Relaxed point defects in SrGeTeO6 (P312)

Each is one defect in a periodic cell, named by the atoms that it adds and removes. Nearby atoms may have rearranged, and its site needn't be the most stable one. Unless it was free, the lattice is the bulk crystal's, which may come from another functional.

O in place of one Sr atom (Ge8O49Sr7Te8, charge +2, atomic moments summing to 1.7 μB), loosely relaxed in r2SCAN:
72
Lattice="-5.0788 -8.7968 0 -10.1576 0 0 0 0 -10.8814" pbc="T T T"
Sr -2.524 -4.368 -10.852
O -4.637 -7.572 -10.454
O -9.556 -4.409 -9.254
O -7.041 -0.026 -9.259
O -9.236 -7.14 -9.189
O -11.717 -6.133 -9.208
O -6.654 -6.085 -9.212
O -4.544 -4.437 -9.192
O -1.621 -2.773 -9.192
O -6.665 -2.74 -9.224
O -9.189 -1.667 -9.215
O -4.098 -1.673 -9.246
O -1.951 -0.027 -9.2
Te -10.168 -2.919 -8.172
Te -5.081 -2.877 -8.15
Ge -7.662 -1.533 -8.167
Ge -2.522 -1.476 -8.155
Te -12.483 -7.43 -8.059
Te -7.642 -7.387 -8.134
Ge -10.083 -5.814 -8.143
Ge -5.296 -5.719 -8.034
O -3.622 -6.217 -7.434
O -8.547 -6.049 -7.079
O -10.757 -4.419 -7.084
O -8.586 -2.744 -7.054
O -3.512 -2.713 -7.067
O -0.985 -1.69 -7.053
O -6.065 -1.602 -7.113
O -8.206 -0.022 -7.061
O -11.043 -7.08 -6.951
O -6.05 -7.106 -7.045
O -5.699 -4.316 -6.964
O -3.152 -0.036 -7.026
Sr -7.659 -4.396 -5.383
Sr -12.639 -4.325 -5.424
Sr -10.172 -0.053 -5.425
Sr -5.032 -0.076 -5.379
O -9.173 -7.122 -3.796
O -4.127 -7.139 -3.778
O -11.717 -6.068 -3.807
O -9.555 -4.434 -3.789
O -4.428 -4.398 -3.804
O -11.7 -2.706 -3.772
O -6.603 -2.708 -3.815
O -9.158 -1.677 -3.793
O -4.04 -1.668 -3.779
O -6.994 -0.019 -3.8
O -6.615 -6.073 -3.657
O -1.855 -0.004 -3.719
Te -7.648 -7.358 -2.674
Te -12.676 -7.34 -2.732
Ge -10.16 -5.871 -2.716
Ge -4.995 -5.821 -2.72
Te -10.108 -2.946 -2.705
Te -5.038 -2.916 -2.712
Ge -7.59 -1.498 -2.728
Ge -2.503 -1.473 -2.684
O -11.101 -7.13 -1.651
O -13.622 -6.053 -1.652
O -8.505 -2.782 -1.683
O -8.607 -6.089 -1.608
O -10.759 -4.406 -1.631
O -5.623 -4.399 -1.633
O -3.455 -2.72 -1.618
O -11.104 -1.697 -1.581
O -6.024 -1.663 -1.641
O -8.159 -0.035 -1.628
O -3.146 -0.029 -1.615
O -6.028 -7.04 -1.52
O -5.398 -8.141 -0.316
Sr -7.604 -4.385 -0.006
Sr -5.054 -0.002 -0.01

O in place of one Sr atom (Ge8O49Sr7Te8, charge -2), loosely relaxed in r2SCAN:
72
Lattice="-5.0788 -8.7968 0 -10.1576 0 0 0 0 -10.8814" pbc="T T T"
Sr -5.034 -0.007 -10.869
O -0.957 -0.17 -10.134
O -2.175 -0.088 -9.46
O -9.08 -1.739 -9.261
O -9.269 -7.067 -9.227
O -4.098 -7.094 -9.22
O -11.748 -6.028 -9.205
O -6.654 -5.957 -9.178
O -9.548 -4.415 -9.225
O -4.429 -4.413 -9.185
O -6.641 -2.763 -9.196
O -1.622 -2.805 -9.169
O -4.134 -1.707 -9.194
O -6.913 -0.013 -9.169
Te -12.712 -7.337 -8.159
Te -7.646 -7.277 -8.158
Ge -5.055 -5.896 -8.151
Te -10.127 -2.891 -8.191
Ge -7.605 -1.472 -8.152
Ge -10.196 -5.828 -8.136
Te -5.083 -2.969 -8.107
Ge -2.557 -1.528 -8.128
O -11.134 -7.084 -7.051
O -6.03 -7.132 -7.072
O -10.748 -4.355 -7.061
O -0.946 -1.585 -7.136
O -8.213 -0.023 -7.066
O -3.175 -0.046 -7.113
O -13.671 -6.091 -7.02
O -8.619 -6.063 -7.045
O -5.672 -4.44 -7.031
O -8.579 -2.711 -7.036
O -3.492 -2.748 -7.025
O -6.052 -1.695 -7.036
Sr -15.206 -8.785 -5.429
Sr -10.157 -8.775 -5.429
Sr -12.675 -4.454 -5.416
Sr -7.634 -4.374 -5.418
O -9.176 -7.105 -3.804
O -4.107 -7.11 -3.807
O -11.706 -6.095 -3.792
O -6.641 -6.05 -3.837
O -9.569 -4.41 -3.808
O -4.472 -4.404 -3.809
O -6.65 -2.701 -3.809
O -1.584 -2.728 -3.846
O -9.176 -1.672 -3.816
O -4.091 -1.662 -3.812
O -7 -0.009 -3.823
O -1.919 -0.003 -3.823
Te -12.699 -7.352 -2.696
Te -7.583 -7.325 -2.712
Ge -10.148 -5.871 -2.717
Ge -5.076 -5.87 -2.717
Te -10.168 -2.921 -2.719
Te -5.07 -2.922 -2.733
Ge -7.626 -1.452 -2.711
Ge -2.511 -1.457 -2.725
O -6.03 -7.078 -1.661
O -3.477 -6.012 -1.685
O -5.684 -4.389 -1.651
O -8.542 -2.774 -1.699
O -3.491 -2.723 -1.656
O -0.986 -1.692 -1.667
O -3.195 -0.007 -1.7
O -11.093 -7.127 -1.634
O -8.588 -6.055 -1.646
O -10.765 -4.422 -1.647
O -6.037 -1.661 -1.648
O -8.199 -0.021 -1.646
Sr -7.629 -4.374 -0.003
Sr -2.54 -4.396 -0.003

O in place of one Sr atom (Ge8O49Sr7Te8, charge -4), loosely relaxed in r2SCAN:
72
Lattice="-5.0788 -8.7968 0 -10.1576 0 0 0 0 -10.8814" pbc="T T T"
Sr -4.995 -0.049 -10.856
Sr -2.705 -4.503 -10.823
Sr -7.564 -4.428 -10.84
O -14.024 -6.707 -10.318
O -11.525 -5.88 -9.384
O -4.804 -7.231 -9.293
O -9.257 -7.138 -9.221
O -4.558 -4.465 -9.169
O -9.395 -4.359 -9.159
O -11.716 -2.763 -9.222
O -4.103 -1.786 -9.239
O -9.104 -1.638 -9.19
O -6.705 -0.236 -9.199
O -2.061 -0.027 -9.231
O -6.672 -2.845 -9.12
O -6.916 -5.899 -8.996
Te -12.721 -7.351 -8.418
Ge -10.186 -5.812 -8.168
Te -10.099 -2.874 -8.17
Ge -2.534 -1.505 -8.175
Te -7.721 -7.387 -8.119
Te -5.074 -2.995 -8.082
Ge -7.552 -1.466 -8.102
Ge -5.22 -5.901 -8.048
O -11.208 -6.968 -7.121
O -10.731 -4.327 -7.066
O -3.431 -2.815 -7.085
O -0.966 -1.615 -7.101
O -3.263 -0.102 -7.066
O -6.18 -7.197 -6.991
O -8.718 -6.181 -6.973
O -3.72 -6.084 -7.024
O -5.744 -4.408 -6.963
O -8.57 -2.718 -6.999
O -5.969 -1.739 -6.983
O -8.049 -0.112 -6.972
Sr -10.325 -8.633 -5.563
Sr -12.689 -4.601 -5.547
Sr -7.707 -4.447 -5.478
Sr -10.002 -0.013 -5.55
O -14.268 -7.149 -3.868
O -11.657 -6.209 -3.878
O -6.638 -6.067 -3.863
O -4.489 -4.406 -3.879
O -1.629 -2.814 -3.851
O -9.152 -7.148 -3.829
O -9.577 -4.461 -3.808
O -6.712 -2.773 -3.815
O -9.227 -1.734 -3.816
O -4.142 -1.642 -3.847
O -7.043 -0.089 -3.848
O -1.876 -0.048 -3.846
Te -12.701 -7.4 -2.751
Te -7.557 -7.365 -2.755
Ge -5.057 -5.884 -2.783
Te -5.096 -2.939 -2.788
Ge -2.536 -1.495 -2.783
Ge -10.143 -5.933 -2.734
Te -10.213 -2.988 -2.721
Ge -7.675 -1.515 -2.72
O -13.567 -5.962 -1.854
O -11.088 -7.214 -1.691
O -5.997 -7.11 -1.71
O -8.571 -6.101 -1.668
O -10.812 -4.498 -1.671
O -5.67 -4.423 -1.697
O -8.589 -2.827 -1.685
O -3.526 -2.736 -1.702
O -6.074 -1.702 -1.674
O -1.024 -1.737 -1.689
O -8.245 -0.05 -1.694
O -3.168 -0.036 -1.729

O in place of one Sr atom (Ge8O49Sr7Te8, charge +3, atomic moments summing to 2.5 μB), loosely relaxed in r2SCAN:
72
Lattice="-5.0788 -8.7968 0 -10.1576 0 0 0 0 -10.8814" pbc="T T T"
Sr -2.552 -4.4 -10.845
O -4.634 -7.641 -10.467
O -9.554 -4.403 -9.265
O -4.099 -1.664 -9.254
O -7.054 -0.026 -9.26
O -9.222 -7.137 -9.196
O -11.709 -6.141 -9.213
O -6.634 -6.102 -9.212
O -4.551 -4.437 -9.197
O -1.62 -2.763 -9.207
O -6.67 -2.742 -9.218
O -9.196 -1.648 -9.219
O -1.93 -0.021 -9.193
Ge -10.09 -5.814 -8.152
Te -10.168 -2.923 -8.182
Te -5.074 -2.876 -8.154
Ge -7.655 -1.533 -8.155
Ge -2.538 -1.471 -8.165
Te -12.485 -7.429 -8.057
Te -7.644 -7.381 -8.122
Ge -5.286 -5.722 -8.029
O -3.619 -6.217 -7.416
O -8.557 -6.037 -7.084
O -10.776 -4.404 -7.101
O -8.595 -2.744 -7.058
O -3.494 -2.716 -7.082
O -0.974 -1.663 -7.084
O -6.061 -1.607 -7.109
O -8.205 -0.028 -7.062
O -11.046 -7.06 -6.952
O -6.062 -7.097 -7.027
O -5.672 -4.311 -6.96
O -3.16 -0.034 -7.031
Sr -7.628 -4.407 -5.391
Sr -12.657 -4.339 -5.424
Sr -5.052 -0.062 -5.385
Sr -10.166 -0.027 -5.43
O -9.169 -7.129 -3.791
O -4.132 -7.149 -3.767
O -11.714 -6.069 -3.803
O -9.542 -4.445 -3.806
O -4.437 -4.401 -3.807
O -11.685 -2.696 -3.759
O -6.617 -2.709 -3.806
O -4.053 -1.681 -3.8
O -9.178 -1.632 -3.754
O -7.001 -0.015 -3.812
O -6.613 -6.071 -3.67
O -1.822 -0.012 -3.682
Te -12.675 -7.343 -2.728
Te -7.641 -7.345 -2.665
Ge -10.157 -5.885 -2.72
Ge -5.004 -5.824 -2.714
Te -10.083 -2.976 -2.731
Te -5.044 -2.928 -2.715
Ge -7.567 -1.475 -2.717
Ge -2.54 -1.469 -2.712
O -8.502 -2.777 -1.685
O -11.102 -7.122 -1.639
O -13.633 -6.067 -1.644
O -8.619 -6.079 -1.608
O -10.766 -4.385 -1.632
O -5.616 -4.397 -1.619
O -3.439 -2.728 -1.631
O -6.007 -1.661 -1.636
O -8.155 -0.03 -1.606
O -3.15 -0.033 -1.622
O -6.053 -7.02 -1.521
O -11.113 -1.711 -1.542
O -5.4 -8.182 -0.323
Sr -10.142 -8.791 -0.002
Sr -7.582 -4.393 0

O in place of one Sr atom (Ge8O49Sr7Te8, charge +1, atomic moments summing to 0.8 μB), loosely relaxed in r2SCAN:
72
Lattice="-5.0788 -8.7968 0 -10.1576 0 0 0 0 -10.8814" pbc="T T T"
O -4.651 -7.512 -10.458
O -7.038 -0.036 -9.252
O -9.249 -7.15 -9.185
O -11.724 -6.135 -9.209
O -6.677 -6.078 -9.204
O -9.558 -4.412 -9.245
O -4.546 -4.441 -9.189
O -1.624 -2.778 -9.184
O -6.669 -2.749 -9.217
O -9.191 -1.671 -9.214
O -4.103 -1.674 -9.239
O -1.954 -0.029 -9.201
Te -10.169 -2.916 -8.165
Ge -7.668 -1.544 -8.161
Ge -2.523 -1.476 -8.15
Te -12.489 -7.434 -8.061
Te -7.654 -7.396 -8.132
Ge -10.088 -5.82 -8.139
Te -5.082 -2.884 -8.145
Ge -5.306 -5.722 -8.037
O -3.631 -6.224 -7.44
O -6.053 -7.117 -7.054
O -8.555 -6.055 -7.072
O -10.762 -4.421 -7.085
O -3.512 -2.723 -7.065
O -0.984 -1.685 -7.05
O -6.069 -1.607 -7.108
O -8.217 -0.027 -7.068
O -5.711 -4.322 -6.963
O -8.587 -2.756 -7.045
O -3.164 -0.042 -7.024
O -11.052 -7.085 -6.95
Sr -12.626 -4.334 -5.385
Sr -10.163 -0.061 -5.382
Sr -5.029 -0.074 -5.353
Sr -7.669 -4.387 -5.341
O -14.263 -7.12 -3.8
O -9.166 -7.098 -3.81
O -11.704 -6.068 -3.803
O -9.555 -4.407 -3.773
O -4.438 -4.393 -3.82
O -11.7 -2.715 -3.789
O -6.612 -2.703 -3.806
O -9.151 -1.684 -3.79
O -4.041 -1.67 -3.77
O -6.99 -0.02 -3.834
O -1.889 -0.005 -3.751
O -6.6 -6.083 -3.668
Te -12.661 -7.357 -2.726
Te -7.645 -7.366 -2.691
Ge -10.155 -5.85 -2.712
Ge -4.974 -5.827 -2.732
Te -10.124 -2.918 -2.668
Te -5.049 -2.92 -2.714
Ge -7.597 -1.463 -2.705
Ge -2.484 -1.49 -2.667
O -11.068 -7.13 -1.661
O -13.604 -6.038 -1.665
O -8.505 -2.765 -1.661
O -8.158 -0.016 -1.651
O -8.578 -6.091 -1.614
O -10.732 -4.421 -1.607
O -5.629 -4.415 -1.642
O -3.474 -2.738 -1.624
O -11.118 -1.692 -1.61
O -6.019 -1.673 -1.632
O -3.153 -0.027 -1.622
O -6.009 -7.059 -1.533
O -5.348 -8.127 -0.352
Sr -12.664 -4.358 -0.007
Sr -7.61 -4.378 -0.032
Sr -5.064 -0.003 -0.034

O in place of one Sr atom (Ge8O49Sr7Te8, charge -1, atomic moments summing to 0.8 μB), loosely relaxed in r2SCAN:
72
Lattice="-5.0788 -8.7968 0 -10.1576 0 0 0 0 -10.8814" pbc="T T T"
O -6.06 -8.768 -10.248
O -1.936 -0.025 -9.322
O -9.184 -7.113 -9.222
O -4.103 -7.085 -9.226
O -11.711 -6.065 -9.232
O -6.656 -5.994 -9.201
O -9.525 -4.434 -9.217
O -4.446 -4.389 -9.211
O -11.762 -2.79 -9.183
O -6.656 -2.723 -9.23
O -9.162 -1.694 -9.224
O -4.094 -1.682 -9.198
O -6.953 -0.014 -9.186
Te -12.711 -7.337 -8.164
Ge -5.032 -5.868 -8.165
Te -10.122 -2.931 -8.164
Ge -7.635 -1.459 -8.16
Te -7.62 -7.227 -8.134
Ge -10.189 -5.851 -8.142
Te -5.107 -2.944 -8.132
Ge -2.552 -1.59 -8.104
O -3.102 -0.017 -7.213
O -11.116 -7.113 -7.074
O -6.022 -7.147 -7.103
O -10.766 -4.394 -7.07
O -5.7 -4.433 -7.073
O -6.063 -1.674 -7.059
O -0.972 -1.655 -7.093
O -8.237 -0.012 -7.075
O -8.615 -6.061 -7.028
O -3.501 -6.064 -7.045
O -8.566 -2.727 -7.047
O -3.526 -2.744 -7.017
Sr -10.143 -8.789 -5.413
Sr -12.677 -4.445 -5.383
Sr -7.624 -4.361 -5.38
Sr -10.137 -0.008 -5.397
O -9.189 -7.115 -3.794
O -4.116 -7.122 -3.806
O -11.713 -6.095 -3.792
O -6.648 -6.063 -3.83
O -9.574 -4.409 -3.802
O -4.485 -4.414 -3.809
O -6.652 -2.701 -3.8
O -1.587 -2.725 -3.831
O -9.178 -1.673 -3.806
O -4.095 -1.667 -3.797
O -6.997 -0.013 -3.824
O -1.939 -0.012 -3.805
Te -12.704 -7.358 -2.701
Te -7.597 -7.329 -2.705
Ge -10.156 -5.869 -2.717
Ge -5.087 -5.885 -2.714
Te -10.174 -2.918 -2.711
Te -5.072 -2.935 -2.726
Ge -7.626 -1.45 -2.706
Ge -2.518 -1.467 -2.706
O -6.039 -7.096 -1.656
O -3.492 -6.029 -1.684
O -8.551 -2.764 -1.689
O -0.991 -1.689 -1.653
O -3.181 -0.011 -1.659
O -11.104 -7.118 -1.633
O -8.595 -6.056 -1.643
O -10.765 -4.419 -1.64
O -5.687 -4.404 -1.647
O -3.495 -2.736 -1.646
O -6.043 -1.68 -1.638
O -8.193 -0.023 -1.638
Sr -12.699 -4.42 -0.03
Sr -7.625 -4.371 -0.039
Sr -5.122 -0.011 -0.024

O in place of one Sr atom (Ge8O49Sr7Te8, charge -3, atomic moments summing to 0.9 μB), loosely relaxed in r2SCAN:
72
Lattice="-5.0788 -8.7968 0 -10.1576 0 0 0 0 -10.8814" pbc="T T T"
Sr -7.593 -4.411 -10.87
Sr -4.995 -0.029 -10.875
Sr -2.611 -4.491 -10.848
O -13.679 -6.822 -10.074
O -4.848 -7.125 -9.563
O -4.591 -4.428 -9.287
O -11.557 -5.941 -9.245
O -11.723 -2.781 -9.217
O -6.687 -2.795 -9.166
O -4.115 -1.748 -9.241
O -9.122 -1.641 -9.193
O -6.733 -0.159 -9.165
O -2.06 -0.033 -9.227
O -9.292 -7.17 -9.14
O -9.426 -4.385 -9.146
O -6.948 -5.937 -9.049
Te -12.65 -7.342 -8.316
Ge -5.234 -5.898 -8.207
Te -10.11 -2.88 -8.163
Ge -2.539 -1.511 -8.179
Te -7.709 -7.406 -8.102
Ge -10.143 -5.814 -8.087
Te -5.088 -2.989 -8.134
Ge -7.578 -1.468 -8.112
O -3.657 -6.055 -7.235
O -6.108 -7.192 -7.067
O -3.457 -2.829 -7.116
O -0.98 -1.637 -7.097
O -11.197 -6.985 -7.027
O -5.718 -4.444 -7.049
O -10.72 -4.335 -7.034
O -8.571 -2.706 -7.006
O -5.999 -1.748 -7.007
O -8.107 -0.081 -6.996
O -3.224 -0.11 -7.034
O -8.667 -6.176 -6.939
Sr -10.264 -8.725 -5.491
Sr -12.715 -4.579 -5.528
Sr -7.654 -4.407 -5.462
Sr -10.078 -0.035 -5.508
O -4.114 -7.126 -3.885
O -6.667 -6.089 -3.872
O -4.519 -4.409 -3.885
O -11.778 -2.819 -3.855
O -9.185 -7.17 -3.807
O -11.689 -6.163 -3.841
O -9.562 -4.467 -3.803
O -6.7 -2.733 -3.824
O -9.22 -1.727 -3.825
O -4.131 -1.665 -3.84
O -7.042 -0.059 -3.838
O -1.901 -0.057 -3.843
Ge -5.091 -5.886 -2.792
Te -5.104 -2.942 -2.775
Ge -2.535 -1.512 -2.772
Te -12.723 -7.381 -2.737
Te -7.581 -7.378 -2.744
Ge -10.153 -5.93 -2.726
Te -10.197 -2.985 -2.73
Ge -7.672 -1.491 -2.718
O -3.477 -5.983 -1.807
O -11.121 -7.181 -1.661
O -6.013 -7.118 -1.715
O -8.587 -6.118 -1.651
O -10.791 -4.485 -1.659
O -5.711 -4.425 -1.71
O -8.578 -2.811 -1.693
O -3.525 -2.766 -1.697
O -6.069 -1.689 -1.667
O -1.021 -1.747 -1.69
O -3.174 -0.057 -1.718
O -8.264 -0.04 -1.689

O in place of one Te atom (Ge8O49Sr8Te7, charge +2), loosely relaxed in r2SCAN:
72
Lattice="-5.0788 -8.7968 0 -10.1576 0 0 0 0 -10.8814" pbc="T T T"
O -9.093 -2.004 -9.484
O -6.506 -2.815 -9.409
O -7.054 -8.754 -9.263
O -4.193 -7.179 -9.316
O -4.39 -4.497 -9.266
O -1.59 -2.739 -9.262
O -4.05 -1.681 -9.279
O -6.725 -6.01 -9.168
O -9.622 -4.53 -9.194
O -9.336 -7.183 -9.016
O -11.833 -5.953 -8.827
O -12.669 -8.754 -8.733
O -14.1 -8.372 -8.549
Ge -7.568 -1.757 -8.389
Ge -5.082 -5.887 -8.196
Te -10.169 -2.954 -8.209
Te -4.959 -2.979 -8.215
Ge -2.502 -1.44 -8.194
Te -7.623 -7.333 -8.098
Ge -10.112 -5.82 -7.959
O -12.483 -6.688 -7.721
O -6.044 -1.674 -7.26
O -11.038 -1.573 -7.208
O -5.966 -7.129 -7.092
O -13.557 -5.914 -7.076
O -5.594 -4.422 -7.096
O -3.43 -2.707 -7.1
O -8.558 -2.619 -7.127
O -3.082 -0.035 -7.035
O -8.592 -6.114 -6.921
O -10.667 -4.304 -6.949
O -11.38 -6.823 -6.793
Sr -7.569 -4.355 -5.383
Sr -5.035 -0.13 -5.386
Sr -0.061 -0.025 -5.369
Sr -2.51 -4.319 -5.32
O -12.082 -8.787 -3.818
O -9.228 -7.186 -3.775
O -4.13 -7.131 -3.803
O -6.667 -6.093 -3.8
O -11.728 -6.047 -3.76
O -9.508 -4.455 -3.791
O -4.493 -4.438 -3.792
O -11.673 -2.717 -3.811
O -6.608 -2.68 -3.818
O -9.139 -1.692 -3.824
O -4.047 -1.732 -3.8
O -1.932 -0.047 -3.803
Te -7.622 -7.374 -2.724
Te -12.71 -7.331 -2.714
Ge -10.155 -5.898 -2.71
Ge -5.1 -5.886 -2.715
Te -10.098 -2.96 -2.732
Te -5.061 -2.956 -2.699
Ge -7.58 -1.453 -2.733
Ge -2.503 -1.514 -2.711
O -8.517 -2.724 -1.67
O -6.007 -1.643 -1.652
O -6.04 -7.152 -1.649
O -11.142 -7.115 -1.603
O -8.613 -6.156 -1.613
O -3.541 -6.082 -1.634
O -10.695 -4.422 -1.625
O -5.718 -4.422 -1.641
O -3.462 -2.774 -1.638
O -11.102 -1.721 -1.648
O -3.109 -0.068 -1.633
O -8.217 -0.028 -1.646
Sr -10.058 -8.771 -0.055
Sr -12.653 -4.442 -0.063
Sr -7.705 -4.441 -0.066
Sr -10.194 -0.101 -0.071

O in place of one Te atom (Ge8O49Sr8Te7, charge -2), loosely relaxed in r2SCAN:
72
Lattice="-5.0788 -8.7968 0 -10.1576 0 0 0 0 -10.8814" pbc="T T T"
Sr -10.224 -8.771 -10.796
Sr -12.668 -4.45 -10.8
Sr -7.654 -4.369 -10.815
Sr -10.127 -0.023 -10.849
O -9.193 -1.741 -9.367
O -7.165 -0.007 -9.442
O -6.579 -6.109 -9.29
O -4.507 -4.394 -9.255
O -6.627 -2.651 -9.304
O -4.071 -1.652 -9.255
O -9.237 -7.163 -9.187
O -14.182 -7.113 -9.241
O -11.714 -6.006 -9.211
O -9.601 -4.46 -9.241
O -1.592 -2.724 -9.248
O -1.924 -0.004 -9.249
O -13.059 -7.299 -8.425
Te -7.636 -7.32 -8.169
Te -10.124 -2.936 -8.207
Te -5.084 -2.888 -8.18
Ge -2.514 -1.469 -8.155
Ge -7.633 -1.31 -8.246
Ge -5.09 -5.826 -8.119
Ge -10.309 -5.951 -8.016
O -8.512 -2.696 -7.185
O -6.031 -1.589 -7.153
O -6.047 -7.123 -7.105
O -3.625 -6.065 -7.102
O -8.487 -5.986 -7.138
O -5.749 -4.35 -7.101
O -3.484 -2.745 -7.1
O -11.086 -1.617 -7.138
O -8.354 -0.079 -7.143
O -3.133 -0.015 -7.08
O -10.675 -4.292 -7.021
O -10.999 -6.85 -6.682
Sr -12.572 -4.682 -5.577
Sr -15.171 -8.745 -5.523
Sr -10.256 -8.702 -5.532
Sr -7.695 -4.359 -5.492
O -9.214 -7.138 -3.758
O -4.12 -7.115 -3.772
O -6.662 -6.06 -3.78
O -9.555 -4.435 -3.776
O -4.447 -4.422 -3.785
O -1.602 -2.758 -3.794
O -6.662 -2.737 -3.798
O -9.185 -1.688 -3.811
O -4.12 -1.647 -3.781
O -7.021 -0.014 -3.77
O -1.914 -0.018 -3.788
O -11.734 -6.064 -3.71
Te -7.621 -7.35 -2.706
Te -12.708 -7.345 -2.675
Ge -10.156 -5.883 -2.675
Ge -5.089 -5.861 -2.71
Te -10.174 -2.944 -2.727
Te -5.069 -2.938 -2.723
Ge -7.619 -1.487 -2.722
Ge -2.547 -1.479 -2.729
O -8.579 -2.742 -1.655
O -0.969 -1.664 -1.651
O -11.122 -7.139 -1.596
O -6.031 -7.135 -1.637
O -8.585 -6.075 -1.611
O -3.538 -6.089 -1.597
O -10.762 -4.413 -1.62
O -5.708 -4.411 -1.641
O -3.487 -2.742 -1.639
O -6.058 -1.677 -1.64
O -8.258 -0.04 -1.641
O -3.153 -0.028 -1.628

O in place of one Te atom (Ge8O49Sr8Te7, charge -4), loosely relaxed in r2SCAN:
72
Lattice="-5.0788 -8.7968 0 -10.1576 0 0 0 0 -10.8814" pbc="T T T"
Sr -15.099 -8.763 -10.755
Sr -7.713 -4.261 -10.766
Sr -10.268 -8.766 -10.697
Sr -12.735 -4.736 -10.727
O -4.334 -6.692 -9.978
O -7.056 -0.249 -9.45
O -4.506 -4.248 -9.386
O -9.218 -1.794 -9.359
O -6.838 -6.006 -9.316
O -1.646 -2.774 -9.25
O -2.026 -0.002 -9.305
O -9.682 -4.552 -9.187
O -6.681 -2.819 -9.127
O -4.159 -1.587 -9.127
O -9.351 -7.206 -8.966
O -11.766 -6.05 -8.889
Ge -5.011 -5.923 -8.555
Te -7.618 -7.314 -8.162
O -12.693 -6.915 -8.174
Te -10.151 -2.959 -8.207
Ge -2.543 -1.474 -8.162
Te -5.086 -2.967 -8.121
Ge -7.616 -1.29 -8.15
Ge -10.221 -5.914 -7.781
O -13.618 -6.054 -7.454
O -5.879 -7.215 -7.366
O -8.564 -2.823 -7.191
O -0.928 -1.588 -7.195
O -5.548 -4.567 -7.147
O -3.429 -2.787 -7.085
O -8.139 -8.795 -7.018
O -8.393 -5.994 -7.02
O -10.744 -4.245 -6.955
O -6.016 -1.828 -6.944
O -8.149 -0.263 -6.823
O -10.897 -6.687 -6.361
Sr -15.131 -8.772 -5.624
Sr -10.334 -8.762 -5.576
Sr -12.662 -4.745 -5.606
Sr -7.511 -4.254 -5.563
O -14.246 -7.084 -3.874
O -12.047 -8.784 -3.75
O -6.686 -6.083 -3.836
O -9.488 -4.423 -3.757
O -4.52 -4.399 -3.848
O -11.759 -2.793 -3.796
O -6.67 -2.688 -3.789
O -9.187 -1.664 -3.808
O -4.126 -1.651 -3.772
O -1.928 -0.047 -3.806
O -9.244 -7.177 -3.727
O -11.706 -6.019 -3.71
Ge -5.115 -5.866 -2.776
Te -7.622 -7.375 -2.723
Te -12.702 -7.307 -2.719
Ge -10.13 -5.869 -2.671
Te -10.163 -2.937 -2.732
Te -5.085 -2.935 -2.713
Ge -2.544 -1.501 -2.723
Ge -7.624 -1.446 -2.717
O -13.357 -8.782 -1.681
O -6.001 -7.174 -1.719
O -3.538 -6.012 -1.738
O -5.757 -4.423 -1.69
O -3.487 -2.794 -1.65
O -8.578 -2.694 -1.651
O -0.965 -1.655 -1.671
O -11.156 -7.084 -1.569
O -8.559 -6.083 -1.611
O -10.73 -4.403 -1.601
O -6.06 -1.667 -1.626
O -3.155 -0.047 -1.639

O in place of one Te atom (Ge8O49Sr8Te7, charge +3, atomic moments summing to 0.9 μB), loosely relaxed in r2SCAN:
72
Lattice="-5.0788 -8.7968 0 -10.1576 0 0 0 0 -10.8814" pbc="T T T"
O -14.181 -7.196 -9.351
O -6.519 -2.854 -9.404
O -9.127 -1.881 -9.394
O -7.027 -8.763 -9.258
O -4.045 -1.679 -9.29
O -6.66 -6.039 -9.187
O -9.569 -4.462 -9.167
O -4.38 -4.513 -9.233
O -1.595 -2.737 -9.237
O -9.296 -7.141 -9.042
O -12.614 -8.769 -8.9
O -11.788 -5.923 -8.83
O -13.922 -8.322 -8.643
Ge -7.564 -1.83 -8.366
Te -4.95 -2.955 -8.217
Te -10.195 -2.932 -8.166
Ge -2.503 -1.431 -8.18
Te -7.601 -7.339 -8.11
Ge -5.118 -5.822 -8.13
Ge -10.047 -5.786 -7.964
O -12.413 -6.667 -7.74
O -6.056 -1.627 -7.292
O -11.057 -1.564 -7.164
O -5.9 -7.16 -7.12
O -13.529 -5.929 -7.096
O -5.614 -4.374 -7.072
O -3.446 -2.685 -7.087
O -8.565 -2.61 -7.089
O -3.087 -0.016 -7.04
O -8.523 -6.088 -6.94
O -10.652 -4.311 -6.932
O -11.334 -6.822 -6.812
Sr -5.053 -0.129 -5.352
Sr -7.592 -4.353 -5.333
Sr -2.527 -4.334 -5.298
Sr -0.07 -0.043 -5.305
O -9.245 -7.197 -3.785
O -4.149 -7.136 -3.783
O -11.754 -6.067 -3.758
O -6.679 -6.106 -3.81
O -9.534 -4.476 -3.798
O -4.517 -4.438 -3.791
O -11.685 -2.726 -3.821
O -6.635 -2.681 -3.805
O -9.154 -1.705 -3.806
O -4.071 -1.738 -3.8
O -1.954 -0.058 -3.806
O -7.029 -0.004 -3.794
Te -7.641 -7.377 -2.738
Te -12.73 -7.342 -2.694
Ge -10.181 -5.919 -2.717
Ge -5.117 -5.884 -2.715
Te -10.113 -2.987 -2.737
Te -5.087 -2.957 -2.695
Ge -7.6 -1.462 -2.705
Ge -2.527 -1.531 -2.726
O -8.548 -2.739 -1.652
O -11.139 -1.77 -1.651
O -11.159 -7.126 -1.596
O -6.071 -7.139 -1.648
O -8.638 -6.173 -1.622
O -3.564 -6.088 -1.62
O -10.713 -4.446 -1.632
O -5.732 -4.427 -1.64
O -3.487 -2.774 -1.641
O -6.027 -1.653 -1.634
O -3.094 -0.078 -1.633
O -8.25 -0.035 -1.622
Sr -0.153 -0.127 -0.187
Sr -10.046 -8.76 -0.091
Sr -7.699 -4.486 -0.106
Sr -12.655 -4.416 -0.091
